Relaxed structures: Zr4NiS8

One point defect at a time was put into Zr4NiS8: S vacancy (site 2 of 3); S vacancy (site 3 of 3); C interstitial. The perfect cell has 26 atoms. Its lattice was held, and the atoms relaxed.

Zr4NiS8 (C2/m), relaxed in r2SCAN (our DFT code):
{"group": "C2/m", "cell": {"a": 11.515, "b": 7.281, "c": 8.521, "beta": 132.45}, "sites": [["Ni", "2a", 0, 0, 0], ["S", "4i", 0.2104, 0, 0.6601], ["S", "4i", 0.2134, 0.5, 0.6769], ["S", "8j", 0.0384, 0.2377, 0.837], ["Zr", "4h", 0, 0.2479, 0.5], ["Zr", "4i", 0.237, 0.5, 0.0002]]}

Zr4NiS8 (C2/m), relaxed in r2SCAN+rVV10 (our DFT code):
{"group": "C2/m", "cell": {"a": 11.408, "b": 7.258, "c": 8.44, "beta": 132.19}, "sites": [["Ni", "2a", 0, 0, 0], ["S", "4i", 0.0377, 0, 0.3221], ["S", "4i", 0.0517, 0.5, 0.3387], ["S", "8j", 0.2009, 0.2384, 0.1646], ["Zr", "4h", 0, 0.2523, 0.5], ["Zr", "4i", 0.2366, 0.5, 0.9998]]}

Zr4NiS8 (C2/m), relaxed in optB88-vdW (CP2K):
{"group": "C2/m", "cell": {"a": 11.513, "b": 7.274, "c": 8.501, "beta": 132.42}, "sites": [["Ni", "2a", 0, 0, 0], ["S", "4i", 0.0403, 0, 0.3255], ["S", "4i", 0.0518, 0.5, 0.3379], ["S", "8j", 0.2006, 0.241, 0.1652], ["Zr", "4h", 0, 0.2528, 0.5], ["Zr", "4i", 0.2382, 0.5, 0.9992]]}

A neutral S vacancy (site 3 of 3) in Zr4NiS8 (C2/m), 26-atom cell, relaxed in r2SCAN (our DFT code):
25
Lattice="0 7.2813 0 -5.752 0 6.2973 5.7627 0 6.2766" pbc="T T T"
Ni -0.072 7.095 0.239
S -1.545 7.237 1.998
S -1.463 3.689 2.095
Zr 2.888 5.501 3.145
Zr -2.664 5.461 3.447
S 1.364 0.014 4.148
S 1.409 3.672 4.233
S 4.438 1.821 5.177
S -1.421 1.86 5.231
S 4.346 5.579 5.326
S -1.245 5.35 5.411
Zr 2.851 0.226 6.123
Ni 0.018 3.447 6.102
Zr 3.05 3.594 6.154
Zr -3.002 3.583 6.351
Zr -2.794 7.27 6.361
S 1.379 1.971 7.233
S -4.452 1.714 7.314
S -4.384 5.504 7.36
S -1.391 3.656 8.326
S -1.348 0.012 8.421
Zr -2.901 1.835 9.343
Zr 2.828 1.86 9.401
S 1.42 3.721 10.42
S 1.484 7.243 10.497

A neutral S vacancy (site 3 of 3) in Zr4NiS8 (C2/m), 26-atom cell, relaxed in PBEsol (our DFT code):
25
Lattice="0 7.1414 0 -5.6533 0 6.1531 5.6902 0 6.157" pbc="T T T"
Ni -0.029 7.057 0.056
S -1.469 7.103 1.948
S -1.38 3.604 2.062
Zr -2.658 5.357 3.343
S 1.303 0.016 4.057
S 1.36 3.596 4.168
S 4.417 1.738 5.107
S -1.34 1.812 5.113
S 4.333 5.453 5.189
S -1.195 5.265 5.267
Zr 2.784 0.169 6.02
Ni -0.014 3.411 6.048
Zr 3.018 3.513 6.052
Zr -2.94 3.526 6.21
Zr -2.73 7.134 6.224
S 1.336 1.918 7.108
S -4.395 1.707 7.165
S -4.351 5.398 7.194
S -1.283 3.589 8.136
S -1.256 0.008 8.246
Zr -2.818 1.79 9.155
Zr 2.817 1.819 9.227
Zr -2.806 5.389 9.229
S 1.361 3.642 10.217
S 1.407 7.112 10.318

A neutral S vacancy (site 3 of 3) in Zr4NiS8 (C2/m), 26-atom cell, relaxed in r2SCAN+rVV10 (our DFT code):
25
Lattice="0 7.258 0 -5.6778 0 6.2443 5.7301 0 6.2619" pbc="T T T"
Ni -0.054 7.113 0.165
S -1.507 7.215 1.976
S -1.414 3.667 2.084
Zr -2.654 5.444 3.398
S 1.345 0.014 4.126
S 1.404 3.656 4.226
S 4.421 1.79 5.177
S -1.37 1.856 5.191
S 4.335 5.551 5.295
S -1.214 5.342 5.35
Zr 2.815 0.198 6.112
Ni 0.023 3.461 6.126
Zr 3.045 3.579 6.148
Zr -2.963 3.579 6.304
Zr -2.731 7.249 6.311
S 1.372 1.954 7.219
S -4.39 1.718 7.273
S -4.334 5.49 7.31
S -1.315 3.648 8.254
S -1.275 0.007 8.362
Zr -2.825 1.824 9.288
Zr 2.834 1.851 9.369
Zr -2.801 5.479 9.375
S 1.407 3.704 10.377
S 1.468 7.225 10.47

A neutral C interstitial in Zr4NiS8 (C2/m), 26-atom cell, relaxed in r2SCAN (our DFT code):
{"group": "P2/m", "cell": {"a": 8.521, "b": 7.281, "c": 8.529, "beta": 95.04}, "sites": [["C", "1g", 0.5, 0, 0.5], ["Ni", "1a", 0, 0, 0], ["Ni", "1h", 0.5, 0.5, 0.5], ["S", "2m", 0.015, 0, 0.709], ["S", "2m", 0.4237, 0, 0.7945], ["S", "2n", 0.0496, 0.5, 0.7147], ["S", "2n", 0.465, 0.5, 0.7923], ["S", "4o", 0.2078, 0.2253, 0.0564], ["S", "4o", 0.298, 0.2813, 0.4769], ["Zr", "2j", 0.5, 0.2468, 0], ["Zr", "2k", 0, 0.253, 0.5], ["Zr", "2m", 0.3039, 0, 0.3039], ["Zr", "2n", 0.2357, 0.5, 0.2358]]}

A neutral C interstitial in Zr4NiS8 (C2/m), 26-atom cell, relaxed in PBEsol (our DFT code):
{"group": "P2/m", "cell": {"a": 8.356, "b": 7.141, "c": 8.384, "beta": 94.68}, "sites": [["C", "1g", 0.5, 0, 0.5], ["Ni", "1a", 0, 0, 0], ["Ni", "1h", 0.5, 0.5, 0.5], ["S", "2m", 0.2108, 0, 0.5798], ["S", "2m", 0.2853, 0, 0.9794], ["S", "2n", 0.2118, 0.5, 0.5407], ["S", "2n", 0.2811, 0.5, 0.9482], ["S", "4o", 0.0521, 0.226, 0.2042], ["S", "4o", 0.4823, 0.278, 0.3012], ["Zr", "2j", 0.5, 0.253, 0], ["Zr", "2k", 0, 0.2462, 0.5], ["Zr", "2m", 0.2987, 0, 0.2992], ["Zr", "2n", 0.2387, 0.5, 0.2386]]}

A neutral C interstitial in Zr4NiS8 (C2/m), 26-atom cell, relaxed in r2SCAN+rVV10 (our DFT code):
{"group": "P2/m", "cell": {"a": 8.44, "b": 7.258, "c": 8.488, "beta": 95.26}, "sites": [["C", "1g", 0.5, 0, 0.5], ["Ni", "1a", 0, 0, 0], ["Ni", "1h", 0.5, 0.5, 0.5], ["S", "2m", 0.2088, 0, 0.5766], ["S", "2m", 0.2887, 0, 0.9824], ["S", "2n", 0.2098, 0.5, 0.5359], ["S", "2n", 0.2824, 0.5, 0.9484], ["S", "4o", 0.0532, 0.2258, 0.2066], ["S", "4o", 0.4779, 0.2808, 0.2979], ["Zr", "2j", 0.5, 0.2533, 0], ["Zr", "2k", 0, 0.2469, 0.5], ["Zr", "2m", 0.3023, 0, 0.3013], ["Zr", "2n", 0.2351, 0.5, 0.2349]]}

A neutral C interstitial in Zr4NiS8 (C2/m), 26-atom cell, relaxed in optB88-vdW (CP2K):
{"group": "P2/m", "cell": {"a": 8.501, "b": 7.274, "c": 8.53, "beta": 94.94}, "sites": [["C", "1g", 0.5, 0, 0.5], ["Ni", "1a", 0, 0, 0], ["Ni", "1h", 0.5, 0.5, 0.5], ["S", "2m", 0.2071, 0, 0.5793], ["S", "2m", 0.2889, 0, 0.9818], ["S", "2n", 0.2094, 0.5, 0.5386], ["S", "2n", 0.2814, 0.5, 0.949], ["S", "4o", 0.0538, 0.2273, 0.2068], ["S", "4o", 0.4801, 0.2794, 0.2978], ["Zr", "2j", 0.5, 0.2533, 0], ["Zr", "2k", 0, 0.2469, 0.5], ["Zr", "2m", 0.3017, 0, 0.3029], ["Zr", "2n", 0.237, 0.5, 0.2367]]}
